Relaxed structures: Ru3Ga on amorphous SiO2

The learned potential PET-MAD made the oxide and the electrode by melting and quenching. DFT then relaxed the atoms toward forces of 0.1 eV/Å.

A periodic stack of oxide and electrode (Ga21O68Ru61Si34), relaxed in r2SCAN:
184
Lattice="10.5 0 0 0 10.5 0 0 0 25.2716" pbc="T T T"
Si 4.893 5.214 0.276
O 7.244 2.973 0.403
Si 2.123 6.325 0.468
O 1.232 4.976 0.738
Si 2.317 0.556 0.848
O 3.703 10.179 0.829
O 3.632 5.982 0.864
O 6.292 10.332 0.888
O 9.384 5.948 1.016
Si 9.117 7.546 0.966
O 7.501 7.707 1.036
O 1.1 10.063 1.187
O 9.655 3.275 1.3
O 6.069 5.399 1.382
Si 10.331 4.755 1.52
O 1.676 7.489 1.478
Si 8.16 2.753 1.711
O 2.33 1.736 1.972
Si 6.67 6.745 2.042
Si 0.962 8.77 2.146
O 9.879 8.364 2.157
Si 6.585 0.444 2.349
O 8.05 1.198 2.253
O 5.57 1.699 2.534
O 5.448 7.567 2.703
O 7.57 3.72 2.874
O 10.497 4.844 3.132
O 7.794 6.451 3.168
O 3.825 3.555 3.281
Si 2.617 2.388 3.429
O 1.68 9.211 3.536
O 6.27 9.895 3.558
Si 4.917 2.429 3.799
Si 5.555 8.473 4.042
O 1.253 2.806 4.18
O 3.677 1.472 4.351
Si 0.075 3.904 4.44
Si 7.609 3.73 4.481
O 4.034 8.551 4.629
O 6.191 2.824 4.821
O 9.127 3.183 4.804
Si 7.82 6.639 4.775
O 1.595 7.017 4.771
Si 2.379 8.466 4.828
O 6.636 7.745 5.061
O 7.365 5.125 5.247
O 9.322 6.947 5.29
O 0.419 4.892 5.677
Si 0.388 6.59 5.856
O 2.014 9.08 6.286
Ga 5.958 2.225 6.887
Ga 5.086 9.953 7.319
Ga 0.658 3.791 7.736
Ru 1.115 7.807 7.744
Ga 9.409 0.23 7.918
Ru 8.836 2.643 8.05
Ru 3.879 1.627 8.16
Ru 2.711 9.773 8.238
Ru 1.184 1.443 8.381
Ga 4.161 4.632 8.431
Ru 9.266 8.214 8.351
Ru 6.908 0.763 8.6
Ru 1.796 5.736 8.626
Ru 4.146 7.499 8.726
Ru 6.576 3.634 8.779
Ru 6.579 8.504 8.792
Ru 9.431 5.008 9.324
Ga 6.251 6.021 9.292
Ru 0.464 9.801 9.931
Ru 4.755 9.928 9.872
Ga 5.212 2.151 10.127
Ru 0.032 2.644 10.071
Ru 2.818 3.238 10.135
Ru 0.248 7.13 10.159
Ru 8.371 9.742 10.154
Ru 2.601 0.705 10.382
Ru 8.069 2.138 10.399
Ru 8.174 7.19 10.404
Ru 2.621 8.476 10.554
Ru 3.154 6.01 10.675
Ru 0.898 4.817 11.021
Ru 7.701 4.513 11.087
Ru 5.178 7.649 11.092
Ru 5.107 4.498 11.27
Ru 6.488 0.499 11.464
Ru 9.723 0.778 11.831
Ru 9.787 8.634 12.027
Ru 4.045 2.096 12.304
Ru 9.483 6.042 12.258
Ga 7.242 8.759 12.252
Ru 1.501 2.161 12.394
Ga 9.537 3.307 12.382
Ga 4.066 9.676 12.449
Ru 1.422 9.961 12.437
Ru 1.509 7.072 12.534
Ru 2.908 4.385 12.59
Ga 6.897 2.677 12.805
Ru 6.724 6.213 12.763
Ga 4.21 6.611 13.242
Ru 5.707 0.683 13.889
Ru 5.322 4.136 14.019
Ru 5.689 8.474 14.14
Ru 8.471 10.194 14.128
Ru 0.167 0.979 14.224
Ru 8.345 4.739 14.197
Ru 2.772 0.567 14.341
Ru 0.501 3.662 14.338
Ru 8.38 7.467 14.279
Ru 0.168 8.669 14.362
Ga 3.02 2.992 14.637
Ru 0.059 6.083 14.567
Ru 2.726 8.374 14.732
Ru 2.449 5.588 14.764
Ru 7.269 2.334 15.39
Ru 6.411 6.1 15.363
Ga 4.464 9.844 15.922
Ru 4.803 1.986 16.033
Ru 6.848 10.428 16.037
Ru 9.259 3.416 16.223
Ga 4.192 6.754 16.195
Ru 1.02 2.138 16.306
Ru 1.127 10.035 16.253
Ru 8.952 6.108 16.396
Ru 9.225 8.884 16.355
Ru 0.8 7.471 16.528
Ga 9.238 0.876 16.586
Ga 5.925 4.105 16.669
Ru 0.763 4.812 16.651
Ga 6.89 8.031 16.705
Ga 3.145 3.916 17.024
Ga 2.971 0.95 17.341
Ga 2.816 8.543 17.499
O 5.833 10.234 19.434
O 7.701 1.632 19.697
O 0.074 1.936 19.888
O 4.972 7.384 19.914
O 2.705 2.655 20.137
O 5.256 2.413 20.166
Si 6.245 1.129 20.264
Si 5.362 8.913 20.321
O 10.147 5.829 20.445
Si 9.052 1.998 20.514
O 4.154 4.866 20.601
Si 1.34 2.244 20.9
Si 4.046 3.253 20.853
O 8.878 3.513 21.139
Si 4.777 6.272 21.151
O 4.311 9.619 21.397
Si 10.094 4.535 21.5
O 6.515 8.736 21.508
O 9.121 0.836 21.617
O 0.892 3.59 21.698
Si 10.404 6.843 21.734
O 1.412 7.377 21.697
O 6.219 5.848 21.79
O 6.247 0.76 21.881
O 1.679 1.034 21.925
O 9.476 8.106 22.113
O 3.855 7.035 22.267
Si 5.645 9.821 22.394
O 3.877 2.986 22.465
O 10.133 5.578 22.777
Si 2.48 7.674 22.872
Si 9.083 0.647 23.196
O 6.264 3.02 23.246
Si 1.572 0.213 23.32
Si 6.784 5.934 23.312
O 2.323 9.266 23.256
Si 8.664 8.373 23.498
O 7.462 7.343 23.574
O 8.088 9.908 23.553
O 0.003 0.073 23.668
O 8.732 2.107 23.808
Si 4.773 2.783 23.8
O 7.863 4.787 23.781
O 5.304 9.444 23.919
Si 7.596 3.223 24.112
O 5.458 5.907 24.218
O 2.09 6.833 24.205
O 4.785 1.321 24.432
O 2.122 1.085 24.592
O 9.603 8.119 24.8
O 4.422 3.74 25.064
Si 5.016 10.428 25.182

A periodic stack of oxide and electrode (Ga21O68Ru61Si34), relaxed in r2SCAN:
184
Lattice="10.5 0 0 0 10.5 0 0 0 27.1656" pbc="T T T"
O 6.586 7.278 0.046
O 4.849 5.238 0.309
Si 3.253 8.376 0.406
Si 4.805 3.667 0.697
O 9.022 3.869 0.744
O 6.353 3.215 0.797
Si 10.444 4.659 0.888
Si 5.536 6.528 1.01
O 1.24 3.716 1.141
O 4.351 7.59 1.298
O 7.215 9.585 1.255
O 2.592 9.498 1.35
Si 7.797 3.123 1.524
O 8.18 1.565 1.579
O 3.845 3.486 2
O 2.044 1.472 2.073
Si 7.959 0.12 2.246
Si 2.278 3.061 2.194
O 10.275 5.602 2.186
O 6.368 6.047 2.315
O 9.409 10.027 2.602
Si 2.437 10.498 2.592
O 7.55 3.774 3.003
O 3.772 0.183 3.503
Si 7.067 5.234 3.533
O 7.064 0.318 3.571
O 10.262 7.751 3.584
O 1.326 9.864 3.572
O 1.943 3.591 3.683
Si 9.985 6.185 3.656
Si 10.322 9.33 3.727
O 8.424 5.951 4.071
O 4.644 7.456 4.236
O 5.91 5.136 4.695
O 0.559 5.571 4.714
O 10.413 1.778 4.813
Si 1.804 4.574 4.948
Si 6.714 0.283 5.142
Si 3.845 0.446 5.108
Si 4.656 6.068 5.137
O 3.233 5.311 5.214
O 9.77 9.717 5.202
O 5.32 1.092 5.401
Si 4.981 8.413 5.545
O 6.395 9.208 5.506
O 2.58 1.32 5.573
Si 9.585 0.708 5.784
O 3.809 9.482 5.83
Si 1.151 1.97 5.925
O 7.984 0.913 5.966
O 1.409 3.562 6.194
O 4.969 7.036 6.494
O 0.221 1.043 6.979
Ga 8.787 7.136 7.988
Ga 0.91 6.655 8.508
Ru 1.104 3.853 8.722
Ru 7.014 5.39 8.691
Ru 4.958 7.201 8.721
Ga 5.103 3.707 8.811
Ga 6.123 9.489 8.778
Ru 3.086 5.306 8.932
Ru 1.147 1.09 9.004
Ru 9.546 4.932 9.245
Ru 8.757 9.405 9.171
Ru 3.642 9.794 9.415
Ru 6.117 1.333 9.532
Ru 0.9 9.105 9.505
Ru 3.417 1.936 9.866
Ru 7.562 3.306 9.872
Ru 7.126 7.578 10.013
Ru 2.867 7.425 10.115
Ru 9.417 1.561 10.197
Ru 9.671 7.297 10.506
Ru 5.325 5.671 10.793
Ru 1.143 2.718 10.945
Ru 1.056 5.551 10.968
Ga 3.193 4.247 11.119
Ru 4.955 8.338 11.124
Ru 1.908 0.283 11.347
Ru 7.089 10.056 11.305
Ru 5.499 2.941 11.442
Ga 7.804 5.623 11.418
Ru 9.712 9.818 11.395
Ru 4.687 0.42 11.459
Ru 9.469 3.843 11.594
Ru 1.131 8.09 11.841
Ru 7.747 1.897 12.175
Ru 3.279 6.722 12.515
Ru 8.029 8.001 12.536
Ru 3.283 2.176 12.636
Ru 10.191 1.574 12.753
Ru 10.167 6.239 12.991
Ga 3.24 9.396 13.104
Ru 4.481 4.579 13.234
Ga 5.811 6.775 13.216
Ru 6.987 4.086 13.31
Ru 1.614 4.424 13.327
Ru 5.801 9.439 13.473
Ga 0.706 9.908 13.518
Ru 5.703 1.771 13.682
Ru 8.231 10.281 13.74
Ga 9.738 3.928 14.191
Ga 1.529 2.095 14.45
Ru 1.544 7.435 14.365
Ru 8.057 6.084 14.522
Ru 9.595 8.216 14.578
Ru 8.151 2.129 14.724
Ru 4.011 7.868 14.968
Ru 3.989 0.514 15.1
Ru 3.857 3.062 15.127
Ru 2.969 5.485 15.206
Ru 10.159 0.571 15.419
Ru 5.611 5.044 15.412
Ru 6.606 7.916 15.478
Ru 0.119 5.87 15.648
Ru 1.994 9.599 15.701
Ga 6.355 0.068 15.755
Ru 6.126 2.582 16.255
Ru 8.124 4.403 16.472
Ru 10.041 2.931 16.573
Ru 8.464 9.489 16.593
Ru 1.931 1.74 16.822
Ru 2.374 7.256 16.848
Ga 8.538 6.857 16.922
Ga 1.522 4.372 17.149
Ga 0.162 8.345 17.097
Ga 4.857 6.763 17.207
Ru 4.302 9.285 17.158
Ga 8.135 1.475 17.397
Ru 3.952 4.185 17.383
Ga 4.325 1.484 17.553
Ru 10.46 0.366 17.813
Ga 6.288 4.502 18.031
Ga 6.543 9.01 18.053
Ga 2.271 10.058 18.232
O 10.352 7.529 19.966
O 0.632 2.052 20.598
O 0.165 4.851 20.706
O 1.444 9.853 21.005
Si 10.19 6.338 21.136
Si 0.387 8.581 21.148
Si 0.042 3.373 21.391
Si 1.314 0.914 21.581
O 8.992 3.079 21.667
O 9.526 9.255 21.719
O 8.693 6.243 21.777
O 2.649 1.693 22.127
O 0.679 7.258 22.13
O 6.439 2.895 22.325
O 8.116 0.707 22.538
O 3.527 7.071 22.518
O 6.343 7.385 22.513
Si 7.942 2.292 22.594
O 0.285 0.74 22.84
O 0.878 3.478 22.794
O 3.283 4.42 22.855
Si 9.43 10.348 22.895
Si 7.65 6.529 22.99
Si 2.421 3.042 23.065
Si 4.922 7.525 23.288
O 7.02 5.187 23.602
Si 3.283 5.854 23.637
Si 6.583 3.671 23.79
O 4.836 9.02 23.878
O 7.951 2.824 24.162
O 8.402 7.275 24.204
O 4.671 6.331 24.422
O 9.354 9.705 24.351
O 2.789 2.562 24.561
O 5.319 3.428 24.731
O 2.083 5.857 24.73
O 4.737 0.847 25.045
Si 9.335 8.264 25.068
O 0.318 7.68 25.209
Si 4.227 2.349 25.263
Si 4.974 9.778 25.295
Si 1.233 6.568 25.926
O 6.457 9.573 25.898
O 3.903 9.169 26.329
O 8.756 8.498 26.556
O 0.281 5.512 26.716
O 4.049 2.707 26.814
O 2.181 7.309 27.01
Si 7.242 8.745 27.042

A periodic stack of oxide and electrode (Ga21O68Ru61Si34), relaxed in r2SCAN:
184
Lattice="10.5 0 0 0 10.5 0 0 0 27.7573" pbc="T T T"
O 4.281 1.491 0.058
O 7.396 8.461 0.477
Si 8.813 7.683 0.75
Si 5.942 8.918 1.014
O 2.254 0.275 1.112
Si 4.906 1.345 1.537
O 9.669 8.815 1.48
O 5.747 10.461 1.616
O 9.029 6.346 1.695
O 5.524 2.775 2.104
O 5.75 7.801 2.143
O 0.141 0.464 2.354
O 3.275 4.409 2.449
O 1.146 6.114 2.363
Si 1.753 0.76 2.613
O 3.611 1.619 2.642
Si 9.66 9.789 2.74
Si 10.091 5.742 2.786
O 10.044 4.123 2.946
Si 4.174 3.179 2.998
Si 2.526 5.714 3.125
O 3.613 6.905 3.236
O 8.203 10.392 3.219
O 1.346 2.223 3.316
Si 5.121 7.41 3.537
O 2.277 10.119 3.688
Si 10.482 2.895 3.931
O 10.226 8.995 4.031
O 9.101 2.095 4.272
O 6.024 6.286 4.311
O 9.712 6.316 4.255
O 5.239 8.745 4.453
Si 8.14 0.811 4.579
O 4.423 3.46 4.552
O 2.095 5.408 4.641
O 6.586 1.183 4.987
Si 2.568 10.09 5.282
O 3.709 0.776 5.423
O 0.554 3.376 5.385
Si 10.147 9.414 5.591
O 8.893 10.452 5.764
Si 1.455 4.613 5.885
Si 6.386 6.16 5.9
Si 9.578 6.475 5.857
Si 5.251 1.014 5.969
O 3.305 8.811 6.041
O 1.081 10.113 5.991
Si 4.948 8.761 6.059
Si 4.403 3.749 6.161
O 7.995 6.061 6.186
O 9.827 8.01 6.351
O 5.515 4.903 6.465
O 0.305 5.6 6.554
O 2.858 4.109 6.653
O 5.701 7.456 6.655
O 5.549 10.107 6.748
O 5.046 2.394 6.811
Ga 2.305 7.578 8.864
Ga 5.899 5.86 9.31
Ga 9.209 4.516 9.447
Ru 0.577 9.038 9.863
Ru 6.891 0.896 10
Ru 6.128 3.458 10.029
Ru 3.066 3.692 9.969
Ru 0.749 5.992 10.037
Ru 5.866 8.257 10.065
Ru 8.269 9.106 10.23
Ru 3.604 9.232 10.229
Ru 9.95 0.71 10.346
Ru 1.95 0.64 10.382
Ru 4.337 1.549 10.403
Ru 0.597 3.013 10.418
Ru 3.672 6.201 10.455
Ru 8.059 6.408 10.546
Ru 8.475 2.711 10.928
Ru 9.986 7.686 11.553
Ga 5.597 10.21 11.717
Ru 2.018 7.753 11.756
Ga 5.692 6.471 11.941
Ru 4.463 4.187 12.027
Ru 9.952 4.764 12.04
Ru 1.97 5.038 11.956
Ru 6.225 2.123 12.135
Ru 2.48 2.448 12.103
Ru 8.33 0.186 12.198
Ru 0.413 9.986 12.323
Ru 7.053 4.46 12.377
Ru 7.184 8.365 12.4
Ru 3.037 10.299 12.546
Ru 0.033 2.231 12.783
Ga 8.474 6.41 13.194
Ru 3.614 6.346 13.384
Ru 4.788 8.551 13.376
Ga 4.324 1.686 13.626
Ga 8.24 2.225 13.64
Ru 0.519 6.704 13.74
Ru 9.123 8.771 13.973
Ru 0.773 4.173 14.165
Ru 3.272 3.966 14.297
Ga 2.207 8.595 14.256
Ru 6.503 0.628 14.47
Ru 10.017 0.475 14.582
Ru 6.065 3.508 14.641
Ru 8.567 4.368 14.621
Ru 6.328 6.082 14.58
Ru 1.853 1.724 14.858
Ga 6.606 8.736 15.082
Ru 3.917 10.259 15.229
Ru 2.264 6.064 15.72
Ru 4.353 7.54 15.696
Ga 8.449 6.915 15.813
Ga 0.153 8.244 15.835
Ru 10.265 2.681 15.98
Ru 7.794 2.173 16.144
Ru 4.186 2.258 16.084
Ru 10.326 5.245 16.207
Ru 4.561 4.904 16.284
Ru 8.335 10.076 16.404
Ru 2.072 3.712 16.573
Ru 0.482 0.136 16.869
Ru 7.284 4.822 16.866
Ru 2.298 8.625 16.894
Ru 5.837 0.303 16.977
Ru 6.528 7.574 17.316
Ru 3.057 0.505 17.583
Ga 6.133 2.831 17.819
Ru 3.43 6.54 18.016
Ru 0.72 6.741 17.957
Ga 9.239 1.457 18.127
Ru 9.559 8.573 18.136
Ga 4.483 8.898 18.062
Ru 10.067 3.927 18.299
Ru 3.752 3.405 18.444
Ga 8.685 6.187 18.436
Ga 1.31 2.072 18.479
Ga 5.542 5.374 18.616
Ga 7.231 9.582 18.73
Ga 1.78 4.808 19.14
Ga 4.724 1.233 19.226
Si 10.22 8.831 20.386
O 7.094 9.961 20.527
O 10.402 10.454 20.769
O 1.143 8.22 20.996
O 6.486 7.481 21.204
O 9.023 8.34 21.454
O 2.228 5.891 21.592
O 3.813 7.91 21.593
Si 7.459 8.789 21.554
O 4.801 5.444 21.78
Si 2.238 7.508 21.895
O 0.596 2.135 21.996
Si 5.154 7.037 21.992
Si 0.052 0.618 22.213
O 2.843 3.494 22.312
Si 3.355 5.018 22.402
Si 1.419 3.095 23.001
O 7.077 9.201 23.092
O 9.239 0.521 23.227
O 0.966 10.274 23.322
O 0.549 4.419 23.416
O 1.978 7.632 23.505
O 5.445 7.243 23.576
O 3.389 5.489 23.962
Si 6.341 8.39 24.277
O 1.732 2.32 24.381
Si 10.188 10.282 24.378
Si 2.56 6.685 24.698
O 9.441 6.038 24.808
Si 0.183 4.99 24.908
O 9.787 8.812 24.908
O 7.444 7.701 25.239
O 5.325 9.307 25.157
O 1.389 5.907 25.506
Si 9.026 7.477 25.468
O 10.393 0.853 25.598
Si 0.808 2.205 25.708
O 10.492 3.63 25.824
O 3.384 7.587 25.751
Si 4.133 8.948 26.2
O 3.057 10.161 26.369
O 1.818 1.989 26.946
O 9.36 7.324 27.042
Si 2.816 0.833 27.468
O 4.814 8.725 27.649
